Relaxed surfaces of TaHf2SbC2 (P63/mmc)

Miller indices refer to the conventional cell with roughly a = 3.3 Å, c = 18.6 Å. A slab's termination, or an adsorbate's site, needn't be the most stable one. Unless it was free, the lattice is the bulk crystal's, which may come from another functional.

A (10-12) slab (16 C, 16 Hf, 8 Sb and 8 Ta atoms), relaxed in r2SCAN with the first 18 atoms held:
48
Lattice="3.3495 0 0 0 19.48 0 0 0 28.4294" pbc="T T F"
C 0 18.384 12.284
Hf 1.675 9.728 12.622
Ta 0 7.148 12.83
Ta 1.675 16.888 12.83
Hf 1.675 4.569 13.038
C 0 15.393 13.376
Hf 1.675 14.021 13.961
C 1.675 8.068 14.13
Sb 1.675 1.846 14.215
Sb 0 11.586 14.215
C 0 5.365 14.299
Hf 0 18.892 14.468
C 1.675 17.52 15.053
Hf 0 8.864 15.391
Ta 1.675 6.284 15.599
Ta 0 16.024 15.599
Hf 0 3.705 15.807
C 1.675 14.529 16.146
Hf 1.675 6.374 7.781
Sb 1.675 3.534 7.929
C 0 7.226 8.871
Hf 0 1.087 9.042
C 1.675 19.19 9.499
Hf 0 5.321 10.226
Ta 1.675 7.885 10.315
Ta 0 17.795 10.281
C 1.675 16.291 10.613
Sb 1.675 12.491 11.079
Hf 0 14.915 11.164
Sb 0 2.728 11.308
C 0 8.911 11.422
C 1.675 6.194 11.562
Hf 1.675 0.343 11.769
Hf 0 13.09 16.66
C 0 7.238 16.867
C 1.675 4.522 17.008
Sb 1.675 10.705 17.121
Hf 1.675 17.997 17.266
Sb 0 0.941 17.35
C 0 16.622 17.816
Ta 0 5.547 18.115
Ta 1.675 15.117 18.149
Hf 1.675 8.111 18.204
C 0 13.722 18.93
Hf 1.675 12.345 19.387
C 1.675 6.206 19.558
Sb 0 9.899 20.5
Hf 0 7.058 20.648

A (0001) slab (4 C, 4 Hf, 2 Sb and 2 Ta atoms), relaxed in r2SCAN with the first 5 atoms held:
12
Lattice="3.3495 0 0 -1.6748 2.9008 0 0 0 31.3476" pbc="T T F"
Hf 1.675 0.967 12.301
Sb 0 0 14.55
Hf 1.675 0.967 16.798
C 0 1.934 17.934
Ta 0 0 19.199
Hf 0 1.934 7.515
C 1.675 0.967 8.624
Ta 0 0 9.922
C 0 1.934 11.171
C 1.675 0.967 20.475
Hf 0 1.934 21.616
Sb 0 0 24.02

A (0001) slab (8 C, 8 Hf, 4 Sb and 4 Ta atoms), relaxed in r2SCAN:
24
Lattice="3.3495 0 0 0 5.8015 0 0 0 33.596" pbc="T T F"
Sb 0 5.736 7.434
Hf 1.675 0.979 9.721
Hf 0 3.885 9.731
C 0 1.935 10.867
C 1.675 4.849 10.863
Ta 0 0.017 12.146
Ta 1.675 2.89 12.145
C 1.675 0.969 13.406
C 0 3.871 13.393
Hf 0 1.936 14.542
Hf 1.675 4.837 14.538
Sb 0 0.005 16.802
Sb 1.675 2.905 16.794
Hf 0 1.936 19.058
Hf 1.675 4.837 19.054
C 1.675 0.97 20.203
C 0 3.87 20.19
Ta 1.675 2.918 21.45
Ta 0 5.791 21.451
C 0 1.948 22.733
C 1.675 4.836 22.729
Hf 1.675 0.985 23.865
Hf 0 3.88 23.875
Sb 1.675 2.835 26.162

A (20-23) slab (32 C, 32 Hf, 16 Sb and 16 Ta atoms), relaxed in r2SCAN with the first 51 atoms held:
96
Lattice="3.3495 0 0 1.6748 38.1966 0 0 0 29.787" pbc="T T F"
Hf 3.35 15.329 12.014
Ta 1.675 36.875 12.09
Hf 1.675 20.224 12.166
Sb 1.675 12.919 12.443
Hf 1.675 29.718 12.401
C 3.35 9.404 12.613
C 3.35 35.423 12.743
C 3.35 18.898 12.849
Ta 3.35 27.16 12.796
C 1.675 6.72 12.978
Sb 3.35 3.205 13.149
Hf 1.675 24.603 13.19
Hf 1.675 34.097 13.426
Ta 1.675 17.446 13.502
Hf 1.675 0.795 13.578
Hf 1.675 10.289 13.814
Sb 3.35 31.687 13.855
C 1.675 28.172 14.026
Ta 3.35 7.732 14.208
C 3.35 15.994 14.155
C 1.675 37.666 14.261
C 3.35 25.488 14.391
Hf 1.675 5.174 14.603
Sb 1.675 21.973 14.561
Hf 1.675 14.668 14.838
Ta 3.35 36.214 14.914
Hf 3.35 19.563 14.99
Hf 3.35 29.057 15.226
Sb 3.35 12.258 15.267
C 1.675 8.743 15.438
Ta 1.675 26.5 15.62
C 1.675 34.762 15.568
C 1.675 18.237 15.673
C 3.35 6.059 15.803
Sb 1.675 2.544 15.973
Hf 3.35 23.942 16.015
Ta 3.35 16.785 16.326
Hf 3.35 33.436 16.25
Hf 3.35 0.135 16.403
Hf 3.35 9.629 16.638
Sb 1.675 31.026 16.68
C 3.35 27.511 16.85
Ta 1.675 7.071 17.033
C 1.675 15.333 16.98
C 3.35 37.005 17.085
C 1.675 24.827 17.215
Hf 3.35 4.513 17.427
Sb 3.35 21.312 17.386
Hf 3.35 14.007 17.663
Ta 1.675 35.553 17.739
Hf 1.675 18.902 17.815
Sb 3.35 4.654 7.079
Hf 1.674 26 7.82
Hf 1.676 2.137 8.04
Sb 1.676 23.183 8.181
C 3.35 0.778 8.615
C 3.349 26.93 8.849
Hf 1.674 6.476 9.058
Hf 3.351 20.79 9.446
Ta 3.35 37.632 9.489
C 1.675 36.14 9.92
C 1.676 19.433 9.975
Sb 1.675 3.907 10.226
C 3.349 7.433 10.185
Ta 1.675 27.704 10.235
Hf 3.35 25.129 10.342
Hf 3.349 34.805 10.564
Sb 1.675 32.373 10.673
Hf 3.35 1.558 10.821
Ta 3.35 18.115 10.882
C 1.675 16.632 11.334
C 3.35 28.813 11.262
C 1.675 0.144 11.462
Ta 1.675 8.262 11.562
Sb 3.35 22.609 11.598
C 1.675 26.114 11.603
Hf 3.349 5.742 11.793
Hf 1.674 28.532 18.076
C 3.349 8.115 18.228
Sb 1.675 11.624 18.235
Ta 3.349 25.936 18.205
C 3.349 17.599 18.494
C 3.349 34.208 18.509
C 1.675 5.382 18.582
Ta 1.675 16.116 18.947
Hf 1.674 32.786 18.935
Hf 1.675 9.094 19.488
Ta 3.35 6.526 19.6
C 1.675 26.741 19.586
C 3.349 14.797 19.855
Sb 3.349 30.455 20.184
Hf 1.674 13.443 20.389
Hf 3.35 27.652 20.619
C 1.675 7.292 20.984
Sb 3.349 11.05 21.658
Hf 3.35 8.23 22.009

A (10-13) slab (16 C, 16 Hf, 8 Sb and 8 Ta atoms), relaxed in r2SCAN with the first 21 atoms held:
48
Lattice="3.3495 0 0 1.6748 20.5315 0 0 0 28.42" pbc="T T F"
C 1.675 15.287 11.922
Sb 1.675 11.403 12.24
Hf 3.35 13.849 12.317
Hf 1.675 3.378 12.755
Ta 3.35 5.963 12.896
Hf 1.675 8.547 13.038
Hf 1.675 18.607 13.476
Sb 1.675 0.522 13.553
C 3.35 17.169 13.87
C 3.35 3.997 14.112
Ta 1.675 15.614 14.21
C 1.675 6.698 14.308
C 3.35 14.058 14.55
Sb 3.35 10.173 14.867
Hf 1.675 12.62 14.944
Hf 3.35 2.149 15.382
Ta 1.675 4.733 15.524
Hf 3.35 7.317 15.665
Hf 3.35 17.378 16.103
Sb 1.675 19.824 16.18
C 1.675 15.94 16.498
Sb 1.674 3.011 7.573
Hf 1.675 5.847 7.78
Hf 3.349 0.411 8.348
C 3.349 19.502 8.602
C 3.349 6.545 8.979
Ta 1.674 18.062 9.206
C 3.349 16.452 9.348
Hf 1.675 15.084 9.761
Hf 3.349 4.483 10.075
Ta 1.675 7.019 10.495
Sb 3.349 1.765 10.801
Hf 3.348 19.854 10.94
C 1.674 18.374 11.288
C 1.675 5.187 11.511
C 3.349 7.898 11.73
Ta 3.349 16.835 11.658
Ta 3.35 14.419 16.641
C 1.675 2.78 16.667
C 3.35 5.508 16.934
C 1.675 12.939 17.236
Hf 3.35 11.497 17.403
Ta 3.349 3.616 17.888
Sb 1.675 8.988 17.902
Hf 1.675 6.137 18.38
C 1.675 3.998 19.39
Hf 3.349 4.406 20.705
Sb 3.35 7.175 20.779

A (10-11) slab (16 C, 16 Hf, 8 Sb and 8 Ta atoms), relaxed in r2SCAN with the first 25 atoms held:
48
Lattice="3.3495 0 0 1.6748 18.8209 0 0 0 29.4616" pbc="T T F"
Sb 1.675 13.333 11.799
C 3.35 9.841 12.233
Ta 1.675 17.927 12.516
C 1.675 7.192 12.798
Sb 3.35 3.699 13.232
C 3.35 16.528 13.276
Hf 1.675 10.814 13.363
Hf 1.675 1.329 13.841
Ta 3.35 8.293 13.949
Hf 1.675 15.257 14.056
Hf 1.675 5.772 14.534
C 3.35 0.058 14.621
Sb 3.35 12.886 14.665
C 1.675 9.394 15.099
Ta 3.35 17.48 15.382
C 3.35 6.745 15.664
Sb 1.675 3.252 16.098
C 1.675 16.081 16.142
Hf 3.35 10.367 16.229
Hf 3.35 0.882 16.707
Ta 1.675 7.846 16.815
Hf 3.35 14.81 16.923
Hf 3.35 5.325 17.4
Sb 1.675 12.439 17.531
C 3.35 18.432 17.487
Sb 3.349 4.661 7.081
Hf 1.673 2.222 8.226
C 3.349 0.903 8.902
Hf 1.675 6.644 8.911
Ta 3.35 18.457 9.87
C 3.35 7.689 9.958
Sb 1.674 4.167 10.265
C 1.674 16.986 10.423
Hf 3.349 1.866 11.033
Hf 3.349 15.722 11.189
Ta 1.676 8.621 11.269
Hf 3.349 6.124 11.69
C 1.674 0.51 11.78
C 3.35 8.979 17.927
Ta 1.675 16.994 18.047
C 1.675 6.282 18.487
C 3.35 15.734 19.045
Hf 1.675 10.063 19.1
Ta 3.35 7.5 19.412
Hf 1.675 14.395 19.619
C 1.675 8.376 20.73
Sb 3.35 12.131 21.051
Hf 3.35 9.368 21.697

A (10-10) slab (16 C, 16 Hf, 8 Sb and 8 Ta atoms), relaxed in r2SCAN with the first 24 atoms held:
48
Lattice="3.3495 0 0 0 18.596 0 0 0 29.5038" pbc="T T F"
C 1.675 1.265 12.335
C 1.675 8.033 12.335
Hf 1.675 11.699 12.335
Hf 1.675 16.195 12.335
Ta 0 0 13.302
Sb 0 4.649 13.302
Ta 0 9.298 13.302
Sb 0 13.947 13.302
Hf 1.675 2.401 14.268
Hf 1.675 6.897 14.268
C 1.675 10.563 14.268
C 1.675 17.331 14.268
C 0 1.265 15.235
C 0 8.033 15.235
Hf 0 11.699 15.235
Hf 0 16.195 15.235
Ta 1.675 0 16.202
Sb 1.675 4.649 16.202
Ta 1.675 9.298 16.202
Sb 1.675 13.947 16.202
Hf 0 2.401 17.169
Hf 0 6.897 17.169
C 0 10.563 17.169
C 0 17.331 17.169
Sb 0 4.649 7.081
Hf 1.675 2.406 8.583
Hf 1.675 6.892 8.583
C 0 1.2 9.45
C 0 8.098 9.45
Sb 1.675 4.649 10.296
Ta 1.675 0.098 10.601
Ta 1.675 9.2 10.601
Hf 0 2.492 11.402
Hf 0 6.806 11.402
C 0 10.574 11.387
C 0 17.32 11.387
C 1.675 1.276 18.117
C 1.675 8.022 18.117
Hf 1.675 11.79 18.101
Hf 1.675 16.104 18.101
Ta 0 9.396 18.903
Ta 0 18.498 18.903
Sb 0 13.947 19.207
C 1.675 10.498 20.054
C 1.675 17.396 20.054
Hf 0 11.704 20.921
Hf 0 16.19 20.921
Sb 1.675 13.947 22.422

A (20-21) slab (32 C, 32 Hf, 16 Sb and 16 Ta atoms), relaxed in r2SCAN with the first 57 atoms held:
96
Lattice="3.3495 0 0 1.6748 37.305 0 0 0 30.49" pbc="T T F"
C 3.35 10.23 11.816
Sb 1.675 22.949 11.838
C 1.675 0.885 12.057
Ta 1.675 27.584 12.199
C 3.35 16.978 12.342
C 1.675 7.633 12.583
Hf 3.35 20.632 12.627
Sb 1.675 32.219 12.561
Hf 1.675 11.287 12.868
Ta 1.675 36.854 12.922
Hf 3.35 25.116 12.977
Hf 1.675 15.77 13.218
Sb 3.35 4.184 13.284
C 3.35 28.77 13.262
C 1.675 19.425 13.503
Ta 3.35 8.819 13.645
C 3.35 35.518 13.788
Sb 3.35 13.454 14.007
C 1.675 26.172 14.029
Hf 1.675 1.867 14.073
Hf 1.675 29.827 14.314
Hf 1.675 6.35 14.423
Ta 3.35 18.089 14.368
C 1.675 10.005 14.708
Sb 3.35 22.724 14.73
Hf 1.675 34.31 14.664
C 3.35 0.66 14.949
Ta 3.35 27.358 15.091
C 1.675 16.752 15.234
C 3.35 7.407 15.475
Hf 1.675 20.407 15.519
Sb 3.35 31.993 15.453
Hf 3.35 11.062 15.76
Ta 3.35 36.628 15.814
Hf 1.675 24.89 15.869
Hf 3.35 15.545 16.11
Sb 1.675 3.958 16.176
C 1.675 28.545 16.154
C 3.35 19.199 16.395
Ta 1.675 8.593 16.537
C 1.675 35.292 16.68
Sb 1.675 13.228 16.899
C 3.35 25.947 16.921
Hf 3.35 1.641 16.965
Hf 3.35 29.601 17.206
Hf 3.35 6.125 17.315
Ta 1.675 17.863 17.26
C 3.35 9.779 17.6
Sb 1.675 22.498 17.622
Hf 3.35 34.085 17.556
C 1.675 0.434 17.841
Ta 1.675 27.133 17.983
C 3.35 16.527 18.126
Sb 1.675 31.768 18.345
C 1.675 7.182 18.367
Hf 3.35 20.181 18.411
Hf 1.675 10.836 18.652
Sb 3.349 4.667 7.075
Hf 1.675 2.324 8.399
Sb 3.349 23.186 8.561
Hf 1.675 6.784 8.751
C 3.349 1.058 9.174
C 3.35 7.916 9.708
Hf 1.676 20.863 9.871
Hf 1.674 25.292 10.188
Ta 3.349 37.171 10.232
Sb 1.675 4.418 10.287
C 3.35 19.558 10.587
Ta 1.675 8.929 10.941
C 1.675 35.751 10.906
C 3.349 26.521 11.063
Hf 3.349 2.185 11.224
Hf 3.35 6.481 11.559
Ta 1.675 18.375 11.664
Hf 3.35 34.551 11.77
Ta 1.674 36.348 18.509
Hf 3.35 24.67 18.765
Hf 1.675 15.226 18.962
C 3.349 28.352 19.008
Ta 3.35 8.452 19.251
C 1.675 18.984 19.268
C 3.349 35.169 19.602
C 1.675 25.707 19.775
Sb 3.349 12.964 19.885
Ta 3.35 17.551 19.947
Hf 1.674 29.521 20.094
Hf 1.674 33.878 20.277
C 1.675 9.446 20.505
Ta 3.349 26.992 20.601
C 1.675 16.363 21.006
Hf 3.351 10.594 21.442
Hf 3.349 15.086 21.763
C 1.675 27.966 21.85
Sb 3.348 31.733 21.88
Hf 3.35 29.028 22.738
Sb 1.675 12.73 23.089

A (10-15) slab (20 C, 20 Hf, 10 Sb and 10 Ta atoms), relaxed in r2SCAN with the first 36 atoms held:
60
Lattice="3.3495 0 0 1.6748 23.5833 0 0 0 30.63" pbc="T T F"
C 1.675 16.639 12.108
Ta 3.35 18.231 12.123
C 1.675 19.824 12.139
Hf 3.35 21.314 12.075
Hf 3.35 15.149 12.172
C 1.675 7.735 12.52
Hf 3.35 3.06 12.553
Sb 3.35 0.098 12.695
Ta 1.675 5.548 13.267
Sb 3.35 10.998 13.839
C 1.675 3.361 14.014
Hf 3.35 8.035 13.981
C 3.35 14.855 14.395
Ta 1.675 16.447 14.41
C 3.35 18.04 14.426
Hf 1.675 19.53 14.362
Hf 1.675 13.365 14.459
Hf 1.675 1.276 14.84
C 3.35 5.951 14.807
Sb 3.35 21.897 14.982
Ta 3.35 3.764 15.554
Sb 1.675 9.214 16.126
C 3.35 1.577 16.301
Hf 1.675 6.251 16.268
Hf 3.35 17.746 16.649
Hf 3.35 11.581 16.746
C 1.675 13.071 16.682
Ta 3.35 14.663 16.698
C 1.675 16.256 16.713
C 1.675 4.167 17.095
Hf 1.675 23.076 17.128
Sb 1.675 20.113 17.27
Ta 1.675 1.98 17.841
Sb 3.35 7.43 18.413
Hf 3.35 4.467 18.555
C 3.35 23.376 18.588
Sb 3.35 3.841 7.404
C 1.675 23.263 7.53
Hf 1.675 1.142 7.582
C 1.675 20.134 7.591
Hf 3.35 18.691 7.688
Ta 3.35 21.713 7.799
Hf 3.35 6.557 8.245
C 1.675 6.974 9.562
Hf 1.675 16.896 9.905
C 3.35 18.378 9.856
Ta 1.675 19.988 9.913
C 3.35 21.57 9.887
Hf 1.675 23.109 9.874
Hf 1.675 4.728 10.187
Sb 1.675 1.911 10.281
Ta 3.35 7.119 11.154
C 3.35 5.101 11.74
C 3.35 2.422 19.369
Ta 3.35 0.389 19.925
Sb 1.675 5.814 20.732
Hf 1.675 2.809 20.862
C 1.675 0.533 21.492
Hf 3.35 0.741 22.849
Sb 3.35 3.49 23.363

A (10-17) slab (24 C, 24 Hf, 12 Sb and 12 Ta atoms), relaxed in r2SCAN with the first 44 atoms held:
72
Lattice="3.3495 0 0 1.6748 27.5339 0 0 0 31.6526" pbc="T T F"
Hf 3.35 1.806 11.77
Ta 1.675 18.977 11.908
C 3.35 20.545 12.188
Hf 1.675 22.025 12.372
C 1.675 6.421 12.514
Ta 1.675 4.141 12.888
C 1.675 1.86 13.261
Hf 3.35 13.79 13.403
Sb 3.35 24.256 13.377
C 1.675 15.27 13.587
Hf 3.35 27.201 13.729
Ta 3.35 16.838 13.867
Hf 3.35 6.475 14.005
C 1.675 18.405 14.147
Hf 3.35 19.885 14.331
Sb 3.35 9.42 14.357
C 3.35 4.282 14.474
Ta 3.35 2.001 14.847
C 1.675 27.255 15.22
Sb 1.675 22.117 15.337
Hf 1.675 11.651 15.362
C 3.35 13.131 15.546
Hf 1.675 25.062 15.689
Ta 1.675 14.699 15.826
Hf 1.675 4.336 15.964
C 3.35 16.266 16.106
Sb 1.675 7.28 16.316
Hf 1.675 17.746 16.291
C 1.675 2.143 16.433
Ta 3.35 27.396 16.806
C 3.35 25.116 17.179
Hf 3.35 9.512 17.321
Sb 3.35 19.978 17.296
C 1.675 10.992 17.506
Hf 3.35 22.922 17.648
Ta 3.35 12.559 17.785
Hf 3.35 2.197 17.923
C 1.675 14.127 18.065
Hf 3.35 15.607 18.25
Sb 3.35 5.141 18.275
C 0 0.003 18.392
Ta 1.675 25.257 18.765
C 1.675 22.976 19.138
Hf 1.675 0.057 19.882
Sb 3.35 3.826 7.086
Hf 1.675 20.134 7.615
C 3.35 21.572 7.756
Hf 3.35 6.372 8.182
Ta 1.675 23.094 8.221
C 3.35 24.654 8.214
Hf 1.675 26.075 8.529
Sb 1.675 1.09 8.983
Hf 3.35 18.015 9.501
C 1.675 6.259 9.552
Hf 1.675 3.9 9.704
C 1.675 19.481 9.707
Ta 3.35 21.058 10.023
C 1.675 22.623 10.261
Hf 3.35 24.148 10.51
Ta 3.35 6.069 11.098
C 3.35 3.961 11.282
Sb 1.675 26.46 11.323
Hf 1.675 15.901 11.457
C 3.35 17.38 11.628
C 3.35 25.436 20.345
Sb 1.675 3.08 20.409
Ta 3.35 23.34 20.556
Hf 1.675 25.565 21.888
C 1.675 23.213 22.121
Sb 3.35 1.021 22.274
Hf 3.35 23.181 23.49
Sb 3.35 25.798 24.469
